Relaxed structures from a DFT study of Ta(NtBu)(NEt2)3 adsorbed on Si(100)-(2×1), with one OH and one H on each dimer, and every OH on the same side of the row

They can include metastable forms and reference structures, such as a clean host or a free molecule. Learned potentials proposed many of the starting structures, and made any amorphous part.

A slab (C16H87N4O8Si112Ta), relaxed in r2SCAN+rVV10 with the first 64 atoms held:
228
Lattice="15.3747 0 0 0 15.3747 0 0 0 35" pbc="T T F"
H 1.139 0 5.006
H 2.704 0 5.006
H 4.983 0 5.006
H 6.548 0 5.006
H 8.827 0 5.006
H 10.392 0 5.006
H 12.671 0 5.006
H 14.235 0 5.006
H 1.137 3.844 5
H 2.707 3.844 5
H 4.98 3.844 5
H 6.551 3.844 5
H 8.824 3.844 5
H 10.395 3.844 5
H 12.668 3.844 5
H 14.238 3.844 5
H 1.139 7.687 5.006
H 2.704 7.687 5.006
H 4.983 7.687 5.006
H 6.548 7.687 5.006
H 8.827 7.687 5.006
H 10.392 7.687 5.006
H 12.671 7.687 5.006
H 14.235 7.687 5.006
H 1.137 11.531 5
H 2.707 11.531 5
H 4.98 11.531 5
H 6.551 11.531 5
H 8.824 11.531 5
H 10.395 11.531 5
H 12.668 11.531 5
H 14.238 11.531 5
Si 0 0 5.928
Si 3.844 0 5.928
Si 7.687 0 5.928
Si 11.531 0 5.928
Si 0 3.844 5.928
Si 3.844 3.844 5.928
Si 7.687 3.844 5.928
Si 11.531 3.844 5.928
Si 0 7.687 5.928
Si 3.844 7.687 5.928
Si 7.687 7.687 5.928
Si 11.531 7.687 5.928
Si 0 11.531 5.928
Si 3.844 11.531 5.928
Si 7.687 11.531 5.928
Si 11.531 11.531 5.928
Si 0 1.922 7.287
Si 3.844 1.922 7.287
Si 7.687 1.922 7.287
Si 11.531 1.922 7.287
Si 0 5.766 7.287
Si 3.844 5.766 7.287
Si 7.687 5.766 7.287
Si 11.531 5.766 7.287
Si 0 9.609 7.287
Si 3.844 9.609 7.287
Si 7.687 9.609 7.287
Si 11.531 9.609 7.287
Si 0 13.453 7.287
Si 3.844 13.453 7.287
Si 7.687 13.453 7.287
Si 11.531 13.453 7.287
Si 1.92 1.954 8.642
Si 5.769 1.953 8.647
Si 9.606 1.956 8.647
Si 13.455 1.958 8.641
Si 1.918 5.736 8.642
Si 5.771 5.733 8.646
Si 9.604 5.733 8.648
Si 13.456 5.737 8.644
Si 1.921 9.638 8.644
Si 5.766 9.64 8.645
Si 9.608 9.642 8.644
Si 13.454 9.639 8.643
Si 1.914 13.417 8.638
Si 5.775 13.424 8.645
Si 9.6 13.43 8.649
Si 13.46 13.421 8.641
Si 5.79 0 9.927
Si 9.58 0.01 9.937
Si 13.471 0.002 9.912
Si 1.921 7.686 9.925
Si 5.765 7.687 9.925
Si 9.607 7.689 9.924
Si 13.452 7.688 9.926
Si 1.9 15.369 9.909
Si 1.915 3.846 10.077
Si 5.78 3.843 10.086
Si 9.595 3.842 10.09
Si 13.461 3.847 10.079
Si 1.92 11.529 10.077
Si 5.769 11.532 10.08
Si 9.607 11.534 10.079
Si 13.458 11.528 10.076
Si 0 7.677 11.246
Si 3.843 7.664 11.246
Si 7.686 7.679 11.245
Si 11.528 7.669 11.245
Si 3.838 15.32 11.181
Si 11.536 15.339 11.192
Si -0.001 0.01 11.27
Si 7.679 0.032 11.315
Si 0.001 3.834 11.494
Si 3.845 3.843 11.453
Si 7.686 3.821 11.523
Si 11.532 3.849 11.459
Si 0.001 11.528 11.479
Si 3.844 11.52 11.47
Si 7.689 11.537 11.483
Si 11.534 11.518 11.466
Si 3.836 1.781 12.6
Si 11.529 1.797 12.633
Si 3.846 5.845 12.739
Si 0.003 5.859 12.735
Si 7.689 5.862 12.735
Si 11.531 5.852 12.739
Si 3.836 9.5 12.715
Si 7.682 9.511 12.724
Si 11.524 9.502 12.72
Si 15.37 9.506 12.727
Si 0.003 13.546 12.733
Si 3.841 13.538 12.713
Si 11.539 13.54 12.699
Si 0.003 1.833 12.789
Si 7.687 13.549 12.755
Si 7.663 1.841 12.875
Si 1.98 1.214 13.931
Si 13.396 1.202 13.924
Si 1.925 6.473 13.948
Si 5.769 6.487 13.942
Si 9.61 6.479 13.95
Si 13.455 6.474 13.945
Si 1.916 8.897 13.95
Si 5.752 8.908 13.944
Si 9.599 8.903 13.95
Si 13.441 8.898 13.948
Si 1.927 14.168 13.931
Si 5.749 14.164 13.941
Si 9.636 14.156 13.929
Si 13.448 14.158 13.93
Si 5.636 1.219 14
Si 9.68 1.206 13.958
H 13.454 5.961 15.349
H 5.714 13.591 15.32
H 9.71 13.613 15.318
H 13.425 13.65 15.337
H 1.925 13.651 15.333
O 5.133 1.801 15.444
O 13.108 1.838 15.449
H 1.923 5.958 15.352
H 5.778 5.99 15.353
H 9.605 5.963 15.354
O 2.167 1.844 15.456
O 9.907 1.812 15.492
O 1.831 9.548 15.482
O 13.334 9.545 15.48
O 5.647 9.559 15.476
O 9.504 9.557 15.481
H 3.114 1.933 15.666
H 10.839 1.893 15.74
H 2.668 9.62 15.951
H 6.475 9.614 15.964
H 10.336 9.617 15.96
H 14.162 9.605 15.967
H 13.831 1.803 16.082
H 7.235 3.723 16.143
H 5.609 2.069 16.348
H 7.691 12.748 16.64
H 7.969 2.229 16.704
H 8.511 15.152 16.684
H 5.065 4.284 16.783
H 3.776 12.972 16.785
H 6.793 14.968 16.926
C 7.438 3.12 17.042
H 4.756 15.195 16.973
C 7.768 14.771 17.398
H 9.292 4.114 17.483
H 3.099 15.28 17.475
N 6.145 2.698 17.619
C 7.934 13.266 17.57
H 3.402 2.663 17.786
C 5.228 3.839 17.774
H 8.961 13.005 17.832
C 4.01 13.347 17.782
C 4.076 14.87 17.77
H 10.49 15.164 17.763
C 8.345 3.9 17.983
H 4.966 12.921 18.094
H 10.226 1.449 18.301
H 7.905 4.852 18.287
C 3.893 3.441 18.374
H 3.226 4.304 18.412
H 5.689 4.614 18.399
H 7.275 12.897 18.359
H 3.237 12.983 18.462
N 7.836 0.162 18.643
C 10.316 0.415 18.641
H 8.554 3.317 18.884
N 4.513 0.095 19.032
Ta 6.188 1.169 19.031
H 1.695 15.097 19.193
H 11.192 0.333 19.286
H 4.013 3.064 19.395
C 9.066 15.367 19.406
H 9.171 14.321 19.726
H 2.164 1.325 19.767
C 2.205 0.258 19.995
C 3.647 15.17 20.171
H 8.966 0.59 20.312
H 3.656 14.091 20.378
N 6.367 1.84 20.663
H 1.645 0.082 20.916
H 7.158 4.381 20.929
H 4.083 0.282 21.043
H 5.408 4.292 21.182
C 6.379 4.065 21.626
H 8.663 2.572 21.847
C 6.496 2.56 21.898
H 4.405 2.333 22.425
C 7.864 2.254 22.52
H 6.482 4.638 22.55
H 7.967 1.182 22.696
C 5.385 2.122 22.859
H 5.453 1.05 23.053
H 7.984 2.777 23.471
H 5.463 2.654 23.81

A slab (C16H87N4O8Si112Ta), relaxed in r2SCAN+rVV10 with the first 64 atoms held:
228
Lattice="15.3747 0 0 0 15.3747 0 0 0 35" pbc="T T F"
H 1.139 0 5.006
H 2.704 0 5.006
H 4.983 0 5.006
H 6.548 0 5.006
H 8.827 0 5.006
H 10.392 0 5.006
H 12.671 0 5.006
H 14.235 0 5.006
H 1.137 3.844 5
H 2.707 3.844 5
H 4.98 3.844 5
H 6.551 3.844 5
H 8.824 3.844 5
H 10.395 3.844 5
H 12.668 3.844 5
H 14.238 3.844 5
H 1.139 7.687 5.006
H 2.704 7.687 5.006
H 4.983 7.687 5.006
H 6.548 7.687 5.006
H 8.827 7.687 5.006
H 10.392 7.687 5.006
H 12.671 7.687 5.006
H 14.235 7.687 5.006
H 1.137 11.531 5
H 2.707 11.531 5
H 4.98 11.531 5
H 6.551 11.531 5
H 8.824 11.531 5
H 10.395 11.531 5
H 12.668 11.531 5
H 14.238 11.531 5
Si 0 0 5.928
Si 3.844 0 5.928
Si 7.687 0 5.928
Si 11.531 0 5.928
Si 0 3.844 5.928
Si 3.844 3.844 5.928
Si 7.687 3.844 5.928
Si 11.531 3.844 5.928
Si 0 7.687 5.928
Si 3.844 7.687 5.928
Si 7.687 7.687 5.928
Si 11.531 7.687 5.928
Si 0 11.531 5.928
Si 3.844 11.531 5.928
Si 7.687 11.531 5.928
Si 11.531 11.531 5.928
Si 0 1.922 7.287
Si 3.844 1.922 7.287
Si 7.687 1.922 7.287
Si 11.531 1.922 7.287
Si 0 5.766 7.287
Si 3.844 5.766 7.287
Si 7.687 5.766 7.287
Si 11.531 5.766 7.287
Si 0 9.609 7.287
Si 3.844 9.609 7.287
Si 7.687 9.609 7.287
Si 11.531 9.609 7.287
Si 0 13.453 7.287
Si 3.844 13.453 7.287
Si 7.687 13.453 7.287
Si 11.531 13.453 7.287
Si 1.92 1.955 8.645
Si 5.766 1.952 8.644
Si 9.608 1.956 8.641
Si 13.455 1.954 8.646
Si 1.917 5.736 8.644
Si 5.768 5.734 8.644
Si 9.605 5.737 8.642
Si 13.457 5.736 8.647
Si 1.921 9.642 8.646
Si 5.765 9.639 8.646
Si 9.61 9.641 8.643
Si 13.454 9.646 8.646
Si 1.913 13.422 8.644
Si 5.772 13.418 8.641
Si 9.603 13.419 8.639
Si 13.462 13.429 8.65
Si 1.899 0.001 9.922
Si 9.594 -0.001 9.91
Si 13.477 0.007 9.936
Si 1.92 7.688 9.925
Si 5.763 7.686 9.926
Si 9.608 7.69 9.923
Si 13.451 7.692 9.923
Si 5.782 15.37 9.917
Si 1.912 3.846 10.081
Si 5.772 3.844 10.079
Si 9.599 3.847 10.075
Si 13.464 3.842 10.084
Si 1.917 11.533 10.083
Si 5.767 11.53 10.081
Si 9.611 11.53 10.079
Si 13.458 11.536 10.087
Si 3.841 7.66 11.248
Si 7.687 7.68 11.243
Si 11.529 7.669 11.244
Si 15.372 7.687 11.244
Si 3.839 15.323 11.191
Si 11.525 15.33 11.198
Si 0.009 0.032 11.305
Si 7.692 0.014 11.264
Si 0.004 3.825 11.507
Si 3.842 3.84 11.458
Si 7.687 3.831 11.494
Si 11.528 3.848 11.453
Si 0.003 11.541 11.494
Si 3.841 11.522 11.476
Si 7.691 11.531 11.477
Si 11.533 11.526 11.479
Si 3.839 1.782 12.616
Si 11.502 1.797 12.622
Si 3.844 5.84 12.745
Si 11.529 5.85 12.735
Si 7.691 5.859 12.726
Si 15.37 5.863 12.72
Si 3.834 9.497 12.716
Si 7.682 9.51 12.726
Si 11.523 9.5 12.719
Si 15.37 9.511 12.737
Si 3.841 13.54 12.724
Si 11.527 13.544 12.729
Si 7.697 13.553 12.722
Si 7.685 1.829 12.788
Si 0.005 13.562 12.758
Si 0.021 1.846 12.851
Si 5.708 1.22 13.928
Si 13.365 1.228 13.917
Si 1.912 6.466 13.939
Si 5.774 6.482 13.936
Si 9.608 6.472 13.946
Si 13.454 6.471 13.942
Si 5.75 8.901 13.942
Si 9.6 8.896 13.949
Si 13.437 8.894 13.95
Si 5.77 14.16 13.918
Si 9.611 14.17 13.946
Si 13.442 14.179 13.948
Si 2.03 1.224 14.008
Si 9.648 1.219 13.956
Si 1.917 8.89 13.954
Si 1.935 14.167 13.968
H 1.871 5.937 15.336
H 5.802 5.99 15.345
H 9.602 5.955 15.349
H 13.463 5.951 15.345
H 5.784 13.57 15.289
H 9.615 13.641 15.344
O 2.483 1.906 15.443
O 5.55 1.908 15.428
O 12.989 1.898 15.403
H 1.935 13.597 15.35
H 13.424 13.676 15.357
O 9.777 1.863 15.479
O 1.853 9.527 15.495
O 5.636 9.539 15.48
O 9.513 9.541 15.484
O 13.324 9.536 15.485
H 4.627 2.016 15.706
H 10.692 1.991 15.761
H 2.7 9.59 15.949
H 10.352 9.617 15.95
H 6.463 9.599 15.968
H 14.15 9.595 15.975
H 13.693 1.927 16.058
H 2.141 1.782 16.371
H 0.17 3.141 16.382
H 4.543 4.429 16.361
H 0.137 0.573 16.451
H 4.417 14.662 16.551
H 2.902 4.202 16.934
H 3.47 6.589 16.936
H 6.716 0.73 17.114
H 6.863 3.008 17.246
H 6.684 4.756 17.159
H 2.816 14.853 17.244
C 3.902 4.504 17.251
H 3.463 12.497 17.305
H 6.641 14.349 17.274
C 15.237 3.155 17.432
C 15.202 0.625 17.502
H 14.149 3.258 17.49
C 3.848 14.603 17.489
H 14.111 0.56 17.55
C 3.876 5.953 17.725
C 6.805 3.916 17.846
C 6.763 15.282 17.827
H 0.299 4.047 17.886
H 4.875 6.326 17.96
C 3.913 13.181 18.028
H 0.234 15.12 18.005
N 1.796 1.879 18.148
C 0.352 1.902 18.174
H 4.939 12.85 18.196
N 4.346 3.551 18.268
H 7.754 15.268 18.284
N 4.327 0.244 18.422
H 7.753 4.054 18.37
H 3.249 6.065 18.612
C 5.66 3.845 18.847
C 5.698 0.057 18.905
Ta 3.429 1.923 18.938
H 3.366 13.098 18.97
H 5.61 4.784 19.418
H 5.95 0.916 19.542
H 14.124 1.923 19.648
C 15.216 1.945 19.619
H 5.881 3.072 19.596
H 5.729 14.56 19.574
H 0.18 2.857 20.113
H 2.011 4.227 20.135
H 0.225 1.09 20.179
H 3.571 4.693 20.81
N 3.315 1.926 20.941
H 1.949 14.859 21.037
C 2.586 4.301 21.063
H 4.333 0.112 21.168
C 3.596 0.71 21.707
H 2.081 5.021 21.709
C 2.695 2.958 21.763
C 2.371 15.217 21.979
H 1.693 2.641 22.089
H 1.595 0.393 22.512
H 2.642 14.35 22.584
H 4.064 0.998 22.66
H 3.29 3.082 22.68

A slab (C16H87N4O8Si112Ta), relaxed in r2SCAN+rVV10 with the first 64 atoms held:
228
Lattice="15.3747 0 0 0 15.3747 0 0 0 35" pbc="T T F"
H 1.139 0 5.006
H 2.704 0 5.006
H 4.983 0 5.006
H 6.548 0 5.006
H 8.827 0 5.006
H 10.392 0 5.006
H 12.671 0 5.006
H 14.235 0 5.006
H 1.137 3.844 5
H 2.707 3.844 5
H 4.98 3.844 5
H 6.551 3.844 5
H 8.824 3.844 5
H 10.395 3.844 5
H 12.668 3.844 5
H 14.238 3.844 5
H 1.139 7.687 5.006
H 2.704 7.687 5.006
H 4.983 7.687 5.006
H 6.548 7.687 5.006
H 8.827 7.687 5.006
H 10.392 7.687 5.006
H 12.671 7.687 5.006
H 14.235 7.687 5.006
H 1.137 11.531 5
H 2.707 11.531 5
H 4.98 11.531 5
H 6.551 11.531 5
H 8.824 11.531 5
H 10.395 11.531 5
H 12.668 11.531 5
H 14.238 11.531 5
Si 0 0 5.928
Si 3.844 0 5.928
Si 7.687 0 5.928
Si 11.531 0 5.928
Si 0 3.844 5.928
Si 3.844 3.844 5.928
Si 7.687 3.844 5.928
Si 11.531 3.844 5.928
Si 0 7.687 5.928
Si 3.844 7.687 5.928
Si 7.687 7.687 5.928
Si 11.531 7.687 5.928
Si 0 11.531 5.928
Si 3.844 11.531 5.928
Si 7.687 11.531 5.928
Si 11.531 11.531 5.928
Si 0 1.922 7.287
Si 3.844 1.922 7.287
Si 7.687 1.922 7.287
Si 11.531 1.922 7.287
Si 0 5.766 7.287
Si 3.844 5.766 7.287
Si 7.687 5.766 7.287
Si 11.531 5.766 7.287
Si 0 9.609 7.287
Si 3.844 9.609 7.287
Si 7.687 9.609 7.287
Si 11.531 9.609 7.287
Si 0 13.453 7.287
Si 3.844 13.453 7.287
Si 7.687 13.453 7.287
Si 11.531 13.453 7.287
Si 1.924 1.954 8.646
Si 5.763 1.954 8.648
Si 9.609 1.956 8.64
Si 13.452 1.952 8.642
Si 1.927 5.734 8.646
Si 5.76 5.735 8.648
Si 9.612 5.738 8.641
Si 13.45 5.736 8.642
Si 1.923 9.642 8.646
Si 5.764 9.646 8.647
Si 9.608 9.639 8.642
Si 13.454 9.639 8.645
Si 1.932 13.425 8.646
Si 9.615 13.417 8.637
Si 13.447 13.416 8.639
Si 5.756 13.43 8.652
Si 1.949 0.002 9.927
Si 5.737 0.009 9.94
Si 1.921 7.688 9.925
Si 5.763 7.691 9.925
Si 9.606 7.689 9.923
Si 13.453 7.686 9.925
Si 9.62 15.372 9.905
Si 13.44 15.368 9.911
Si 1.935 3.843 10.086
Si 5.752 3.842 10.088
Si 9.618 3.848 10.074
Si 13.449 3.845 10.075
Si 1.929 11.533 10.082
Si 5.76 11.536 10.087
Si 9.605 11.528 10.075
Si 13.455 11.529 10.079
Si 0 7.661 11.248
Si 3.842 7.685 11.246
Si 7.685 7.668 11.245
Si 11.528 7.679 11.241
Si 0.003 15.319 11.19
Si 7.692 15.328 11.197
Si 3.836 0.039 11.317
Si 11.526 0.008 11.252
Si 0.001 3.84 11.457
Si 3.842 3.822 11.52
Si 7.692 3.849 11.453
Si 11.533 3.834 11.486
Si 0.007 11.521 11.474
Si 3.842 11.544 11.496
Si 7.687 11.524 11.478
Si 11.527 11.525 11.468
Si 0.001 1.78 12.612
Si 7.695 1.796 12.62
Si 0.003 5.841 12.743
Si 7.687 5.85 12.738
Si 3.848 5.863 12.727
Si 11.528 5.859 12.725
Si 3.836 9.511 12.734
Si 7.679 9.5 12.722
Si 11.522 9.509 12.723
Si 15.372 9.499 12.716
Si 0.007 13.536 12.724
Si 7.682 13.542 12.727
Si 11.521 13.546 12.707
Si 11.536 1.827 12.769
Si 3.839 13.565 12.764
Si 3.826 1.847 12.878
Si 9.563 1.205 13.915
Si 13.506 1.2 13.914
Si 1.93 6.469 13.944
Si 5.765 6.472 13.948
Si 9.612 6.473 13.944
Si 13.448 6.487 13.929
Si 9.597 8.896 13.947
Si 13.445 8.906 13.941
Si 13.444 14.145 13.908
Si 9.608 14.161 13.931
Si 1.802 1.23 14.016
Si 5.851 1.228 13.958
Si 1.906 8.892 13.953
Si 5.756 8.896 13.953
Si 1.908 14.172 13.973
Si 5.776 14.178 13.959
H 1.957 5.947 15.344
H 9.619 5.956 15.348
H 13.422 6.001 15.341
H 13.409 13.564 15.283
H 9.613 13.656 15.339
O 1.307 1.911 15.435
O 9.29 1.856 15.437
O 13.64 1.861 15.429
H 5.759 5.952 15.35
H 1.906 13.595 15.351
H 5.801 13.653 15.358
O 6.127 1.875 15.462
O 1.787 9.532 15.49
O 5.669 9.541 15.487
O 9.498 9.541 15.481
O 13.361 9.54 15.481
H 7.066 1.984 15.666
H 14.561 1.972 15.717
H 14.202 9.614 15.945
H 2.612 9.598 15.98
H 6.505 9.611 15.959
H 10.33 9.61 15.959
H 10.001 1.776 16.081
H 3.576 3.169 16.322
H 3.615 0.597 16.366
H 1.659 1.819 16.365
H 14.739 4.538 16.357
H 14.742 14.806 16.456
H 12.48 3.179 16.905
H 0.979 4.3 16.998
H 12.55 4.926 17.117
H 0.395 6.687 17.093
H 0.33 12.6 17.066
H 12.504 14.579 17.207
H 0.97 14.941 17.151
H 5.024 3.212 17.325
C 15.338 4.582 17.277
C 3.95 0.635 17.407
H 5.039 0.587 17.399
H 12.361 0.949 17.396
C 3.935 3.165 17.354
C 15.311 14.687 17.388
C 12.428 3.979 17.644
C 15.327 6.005 17.822
C 15.24 13.231 17.828
C 12.386 0.004 17.941
H 3.548 4.056 17.855
H 3.554 15.131 17.923
H 14.314 6.359 18.028
H 14.212 12.885 17.955
N 2.01 1.909 18.12
C 3.458 1.912 18.099
H 11.437 3.986 18.105
N 14.858 3.587 18.233
N 14.849 0.278 18.383
H 11.432 15.226 18.452
C 13.492 3.8 18.721
H 0.532 6.068 18.747
H 0.398 13.08 18.77
C 13.531 0.005 18.95
Ta 0.386 1.964 18.91
H 13.223 2.942 19.353
H 13.471 4.67 19.393
C 4.003 1.945 19.532
H 5.095 1.987 19.526
H 13.548 14.418 19.484
H 13.332 0.756 19.724
H 3.695 1.052 20.078
H 3.622 2.821 20.06
H 1.777 15.123 20.28
H 1.917 4.534 20.794
N 0.507 2.127 20.908
H 14.888 3.967 20.981
H 0.229 14.739 21.033
C 1.225 15.142 21.224
C 0.245 3.407 21.568
C 1.148 1.169 21.801
C 1.482 4.278 21.763
H 1.74 14.479 21.922
H 2.162 1.504 22.062
H 1.221 5.205 22.278
H 2.246 3.772 22.355
H 15.15 3.209 22.544
H 0.582 1.137 22.744

A slab (C16H87N4O8Si112Ta), relaxed in r2SCAN+rVV10 with the first 64 atoms held:
228
Lattice="15.3747 0 0 0 15.3747 0 0 0 35" pbc="T T F"
H 1.139 0 5.006
H 2.704 0 5.006
H 4.983 0 5.006
H 6.548 0 5.006
H 8.827 0 5.006
H 10.392 0 5.006
H 12.671 0 5.006
H 14.235 0 5.006
H 1.137 3.844 5
H 2.707 3.844 5
H 4.98 3.844 5
H 6.551 3.844 5
H 8.824 3.844 5
H 10.395 3.844 5
H 12.668 3.844 5
H 14.238 3.844 5
H 1.139 7.687 5.006
H 2.704 7.687 5.006
H 4.983 7.687 5.006
H 6.548 7.687 5.006
H 8.827 7.687 5.006
H 10.392 7.687 5.006
H 12.671 7.687 5.006
H 14.235 7.687 5.006
H 1.137 11.531 5
H 2.707 11.531 5
H 4.98 11.531 5
H 6.551 11.531 5
H 8.824 11.531 5
H 10.395 11.531 5
H 12.668 11.531 5
H 14.238 11.531 5
Si 0 0 5.928
Si 3.844 0 5.928
Si 7.687 0 5.928
Si 11.531 0 5.928
Si 0 3.844 5.928
Si 3.844 3.844 5.928
Si 7.687 3.844 5.928
Si 11.531 3.844 5.928
Si 0 7.687 5.928
Si 3.844 7.687 5.928
Si 7.687 7.687 5.928
Si 11.531 7.687 5.928
Si 0 11.531 5.928
Si 3.844 11.531 5.928
Si 7.687 11.531 5.928
Si 11.531 11.531 5.928
Si 0 1.922 7.287
Si 3.844 1.922 7.287
Si 7.687 1.922 7.287
Si 11.531 1.922 7.287
Si 0 5.766 7.287
Si 3.844 5.766 7.287
Si 7.687 5.766 7.287
Si 11.531 5.766 7.287
Si 0 9.609 7.287
Si 3.844 9.609 7.287
Si 7.687 9.609 7.287
Si 11.531 9.609 7.287
Si 0 13.453 7.287
Si 3.844 13.453 7.287
Si 7.687 13.453 7.287
Si 11.531 13.453 7.287
Si 1.922 1.954 8.641
Si 5.766 1.953 8.644
Si 9.609 1.955 8.65
Si 13.453 1.956 8.645
Si 1.923 5.736 8.642
Si 5.765 5.735 8.643
Si 9.611 5.731 8.649
Si 13.45 5.734 8.646
Si 1.921 9.641 8.641
Si 5.766 9.64 8.645
Si 9.608 9.642 8.646
Si 13.454 9.643 8.643
Si 1.923 13.418 8.637
Si 5.764 13.418 8.639
Si 13.449 13.43 8.648
Si 9.613 13.434 8.652
Si 9.613 0.012 9.945
Si 13.44 0.01 9.931
Si 1.918 7.689 9.919
Si 5.764 7.687 9.924
Si 9.606 7.688 9.925
Si 13.451 7.691 9.921
Si 1.924 15.37 9.908
Si 5.762 15.369 9.914
Si 1.925 3.845 10.075
Si 5.768 3.845 10.079
Si 9.614 3.841 10.095
Si 13.447 3.843 10.086
Si 1.923 11.53 10.075
Si 5.767 11.531 10.078
Si 9.611 11.536 10.078
Si 13.455 11.534 10.077
Si 3.838 7.679 11.238
Si 7.684 7.668 11.249
Si 11.53 7.681 11.242
Si 15.372 7.671 11.242
Si 0.005 15.345 11.221
Si 3.841 15.361 11.23
Si 7.672 15.357 11.243
Si 11.533 0.026 11.284
Si 0.003 3.841 11.468
Si 3.846 3.835 11.474
Si 7.684 3.834 11.485
Si 11.535 3.825 11.506
Si 0.004 11.524 11.473
Si 3.844 11.531 11.472
Si 7.69 11.532 11.475
Si 11.535 11.532 11.473
Si 0.014 1.803 12.679
Si 3.856 1.809 12.712
Si 7.67 1.806 12.717
Si 7.682 5.85 12.747
Si 0 5.853 12.732
Si 3.838 5.858 12.719
Si 11.536 5.861 12.726
Si 3.832 9.511 12.717
Si 7.681 9.508 12.715
Si 11.526 9.511 12.722
Si 15.368 9.502 12.718
Si 0.009 13.539 12.725
Si 3.849 13.548 12.72
Si 7.689 13.541 12.74
Si 11.542 13.549 12.726
Si 11.536 1.834 12.825
Si 1.921 1.211 13.921
Si 1.923 6.474 13.94
Si 5.749 6.497 13.931
Si 9.616 6.485 13.93
Si 13.454 6.478 13.943
Si 1.909 8.897 13.944
Si 5.753 8.914 13.937
Si 9.596 8.906 13.942
Si 13.443 8.9 13.946
Si 1.93 14.164 13.933
Si 5.763 14.166 13.941
Si 9.625 14.161 13.934
Si 13.464 14.15 13.94
Si 5.755 1.219 13.986
Si 9.557 1.206 13.985
Si 13.514 1.193 13.962
H 1.929 5.957 15.343
H 5.696 6.018 15.344
H 9.647 5.98 15.335
H 13.456 5.962 15.346
H 5.724 13.612 15.329
H 9.66 13.631 15.329
H 13.468 13.63 15.343
H 1.93 13.653 15.338
O 5.538 1.827 15.496
O 9.209 1.802 15.47
O 13.657 1.78 15.517
O 1.792 1.864 15.454
O 1.809 9.542 15.479
O 9.493 9.543 15.482
O 13.351 9.545 15.481
O 5.666 9.552 15.476
H 14.569 1.908 15.806
H 2.62 1.931 15.942
H 6.983 4.297 15.873
H 6.503 9.612 15.946
H 2.641 9.614 15.956
H 10.327 9.621 15.955
H 14.187 9.622 15.951
H 6.25 2.094 16.137
H 10.786 4.032 16.179
H 9.747 1.867 16.314
H 8.538 3.859 16.521
H 7.765 12.91 16.572
H 12.289 3.248 16.666
C 7.53 4.162 16.819
H 7.706 15.34 16.792
C 11.48 3.893 17.011
H 8.168 6.217 16.983
H 4.986 3.781 17.193
H 11.905 4.869 17.259
H 11.982 1.132 17.425
H 10.615 0.032 17.46
H 6.251 14.666 17.497
N 6.911 3.056 17.57
C 7.59 5.493 17.562
C 7.953 13.344 17.555
C 7.338 14.736 17.636
H 6.599 5.92 17.722
H 9.033 13.382 17.712
C 11.083 0.867 17.994
H 4.793 1.39 18.003
N 10.144 1.999 17.971
C 5.571 3.411 18.048
C 10.77 3.308 18.224
H 7.522 12.675 18.301
H 9.985 4.006 18.547
H 8.069 5.375 18.538
Ta 8.229 1.936 18.668
C 4.858 2.237 18.69
H 5.625 4.231 18.776
N 7.65 0.072 18.883
H 3.846 2.524 18.986
H 11.46 3.238 19.076
C 11.461 0.415 19.399
H 12.174 14.964 19.356
H 5.611 13.577 19.455
H 5.387 1.912 19.59
H 10.574 0.081 19.942
H 11.921 1.224 19.97
C 7.366 14.701 20.107
H 8.019 13.82 20.158
H 5.24 15.116 20.235
N 8.216 2.556 20.331
C 5.915 14.259 20.251
H 7.153 4.964 20.856
H 7.642 15.346 20.94
H 9.666 4.718 21.006
H 5.781 13.737 21.201
H 6.098 3.699 21.503
C 8.211 3.223 21.6
C 7.046 4.221 21.649
H 10.373 3.267 21.733
C 9.538 3.968 21.79
H 7.095 1.652 22.597
H 7.015 4.74 22.61
H 8.855 1.456 22.678
C 8.042 2.183 22.714
H 9.567 4.472 22.759
H 8.049 2.664 23.695
